Relaxed crystal structures

Ag5PS4Cl2 (Amm2), relaxed in PBE:
{"group": "Amm2", "cell": {"a": 7.456, "b": 11.242, "c": 6.358}, "sites": [["Ag", "2a", 0, 0, 0], ["Ag", "8f", 0.2811, 0.1923, 0.4589], ["P", "2b", 0.5, 0, 0.06], ["S", "4c", 0.2699, 0, 0.2476], ["S", "4e", 0.5, 0.1479, 0.861], ["Cl", "4d", 0, 0.1684, 0.7019]]}

NaSnP (P63mc), relaxed in PBE:
{"group": "P6_3mc", "cell": {"a": 3.908, "c": 12.187}, "sites": [["Na", "2a", 0, 0, 0], ["P", "2b", "1/3", "2/3", 0.1578], ["Sn", "2b", "1/3", "2/3", 0.7681]]}

NaSnP (P63mc), relaxed in PBE:
{"group": "P6_3mc", "cell": {"a": 3.93, "c": 11.756}, "sites": [["Na", "2b", "1/3", "2/3", 0.5], ["P", "2b", "1/3", "2/3", 0.1629], ["Sn", "2a", 0, 0, 0.2758]]}
